Relaxed structures: P-4m2 Si3Ge(210) [diamond structure (310)] on Pnma LaInO3(100)

1 cell of Si3Ge(210) on 1 of LaInO3(100), with [001] along [001]; the film is strained by +4.1% and −4.9% in the plane and +0.2% along its normal. The learned potential PET-MAD placed the film on the substrate, for up to three pairs of terminations. DFT then relaxed up to 6 Å on each side of the interface, with the rest of the substrate held and the rest of the film rigid, and the same atoms of each slab alone.

The interface (Ge13H6In14La14O42Si39), relaxed in r2SCAN+rVV10:
128
Lattice="5.7234 0 0 0 8.2268 0 0 0 57.6" pbc="T T F"
O 3.78 0.142 6.729
O 3.778 3.973 6.728
O 0.653 2.057 7.322
La 3.011 6.172 7.388
In 5.638 0.11 7.67
In 5.637 4.004 7.67
La 2.931 2.059 7.793
O 5.314 6.168 7.763
O 1.694 4.598 8.736
O 1.693 7.744 8.736
O 4.659 0.428 9.523
O 4.656 3.676 9.519
La 0.122 6.171 10.216
O 2.215 2.056 10.255
In 2.838 0.021 10.554
In 2.838 4.093 10.555
O 3.464 6.17 10.725
La 5.637 2.055 10.93
O 1.121 4.61 11.755
O 1.121 7.731 11.755
O 3.982 0.496 12.367
O 3.982 3.617 12.367
La 2.772 6.17 13.228
O 0.654 2.057 13.276
In 0 0 13.546
In 0 4.113 13.546
O 5.069 6.17 13.817
La 2.951 2.057 13.864
O 1.741 4.61 14.726
O 1.741 7.731 14.726
O 4.603 0.496 15.338
O 4.603 3.617 15.338
O 2.208 2.057 16.246
La 0.089 6.17 16.199
In 2.862 0 16.517
In 2.862 4.113 16.517
La 5.634 2.057 16.835
O 3.516 6.17 16.787
O 1.121 4.61 17.696
O 1.121 7.731 17.696
O 3.982 0.496 18.308
O 3.982 3.617 18.308
O 0.654 2.057 19.216
La 2.772 6.17 19.169
In 0 0 19.487
In 0 4.113 19.487
La 2.951 2.057 19.805
O 5.069 6.17 19.757
O 1.741 4.61 20.666
O 1.741 7.731 20.666
O 4.622 0.517 21.265
O 4.639 3.593 21.302
O 2.259 2.073 22.244
La 0.107 6.192 22.256
In 2.879 0.016 22.367
In 2.893 4.09 22.401
O 3.483 6.159 22.495
La 5.668 2.026 22.828
O 1.17 7.898 23.586
O 1.236 4.492 23.733
O 3.986 0.478 24.197
O 3.975 3.661 24.368
La 2.83 6.168 24.806
O 5.23 6.224 24.93
O 0.54 2.031 25.189
La 2.776 1.946 25.474
In 5.668 4.251 25.585
In 5.63 8.181 25.613
O 1.902 7.838 26.403
O 3.279 5.654 27.003
Si 2.659 7.006 27.67
Ge 4.24 0.484 28.072
Si 0.559 4.042 28.207
Si 2.56 2.332 28.94
Si 1.226 6.119 29.2
Ge 4.316 3.759 29.74
Si 5.596 7.926 29.917
Si 1.381 1.318 30.732
Si 2.843 5.432 30.773
Si 5.666 2.969 31.595
Ge 4.211 7.141 31.67
Si 2.751 0.561 32.504
Si 1.396 4.623 32.478
Ge 4.248 2.2 33.363
Si 5.685 6.313 33.364
Si 2.772 3.845 34.232
Si 1.387 7.958 34.232
Si 5.685 1.377 35.098
Ge 4.248 5.491 35.097
Si 1.387 3.022 35.966
Si 2.772 7.135 35.966
Ge 4.248 0.555 36.831
Si 5.685 4.668 36.832
Si 2.772 2.199 37.7
Si 1.387 6.313 37.7
Ge 4.248 3.845 38.565
Si 5.685 7.958 38.566
Si 1.387 1.377 39.434
Si 2.772 5.49 39.434
Si 5.685 3.022 40.3
Ge 4.248 7.136 40.299
Si 2.772 0.554 41.168
Si 1.387 4.667 41.168
Ge 4.248 2.2 42.033
Si 5.685 6.313 42.035
Si 2.772 3.845 42.902
Si 1.387 7.958 42.902
Si 5.685 1.377 43.769
Ge 4.248 5.491 43.767
Si 1.383 3.043 44.632
Si 2.773 7.158 44.627
Ge 4.223 0.596 45.504
Si 5.701 4.701 45.507
Si 2.781 2.284 46.374
Si 1.383 6.373 46.358
Si 5.684 8.014 47.207
Ge 4.24 3.965 47.254
Si 1.299 1.5 48.02
Si 2.77 5.634 48.11
Si 5.689 3.152 48.967
Ge 4.336 7.193 48.985
H 2.066 0.953 49.17
H 3.76 0.125 49.78
Si 1.623 4.555 49.849
H 5.178 6.408 49.982
H 4.887 2.538 50.067
H 2.598 3.636 50.509
H 1.168 5.502 50.898

The strained slab of P-4m2 Si3Ge(210) [diamond structure (310)] alone (Ge13H6Si39), relaxed in r2SCAN+rVV10:
58
Lattice="5.7234 0 0 0 8.2268 0 0 0 38.4" pbc="T T F"
Si 3.312 6.545 7.29
Si 5.002 5.349 8.415
Ge 3.936 0.242 8.48
Si 2.571 2.186 8.696
Si 1.477 6.157 8.83
Ge 4.166 3.644 9.831
Si 0.124 7.902 9.776
Si 1.477 1.37 10.663
Si 2.707 5.347 10.7
Si 5.695 2.955 11.537
Ge 4.229 7.057 11.492
Si 2.796 0.52 12.409
Si 1.34 4.623 12.45
Ge 4.244 2.192 13.283
Si 5.681 6.306 13.284
Si 2.767 3.837 14.152
Si 1.383 7.951 14.151
Si 5.681 1.37 15.018
Ge 4.244 5.483 15.017
Si 1.383 3.014 15.885
Si 2.767 7.128 15.886
Ge 4.244 0.547 16.751
Si 5.681 4.66 16.752
Si 2.767 2.192 17.62
Si 1.383 6.305 17.619
Ge 4.244 3.838 18.485
Si 5.681 7.951 18.486
Si 1.383 1.369 19.353
Si 2.767 5.483 19.354
Si 5.681 3.015 20.22
Ge 4.244 7.129 20.219
Si 2.767 0.547 21.088
Si 1.383 4.66 21.087
Ge 4.244 2.192 21.953
Si 5.681 6.306 21.954
Si 2.767 3.837 22.822
Si 1.383 7.951 22.821
Si 5.681 1.37 23.688
Ge 4.244 5.483 23.687
Si 2.769 7.151 24.546
Si 1.378 3.035 24.552
Ge 4.219 0.588 25.423
Si 5.697 4.694 25.427
Si 2.777 2.276 26.294
Si 1.379 6.366 26.277
Si 5.68 8.007 27.127
Ge 4.235 3.957 27.174
Si 1.295 1.492 27.939
Si 2.766 5.627 28.03
Si 5.684 3.145 28.887
Ge 4.332 7.186 28.904
H 2.061 0.946 29.089
H 3.755 0.118 29.7
Si 1.619 4.548 29.769
H 5.174 6.4 29.901
H 4.883 2.53 29.987
H 2.594 3.629 30.428
H 1.164 5.495 30.817
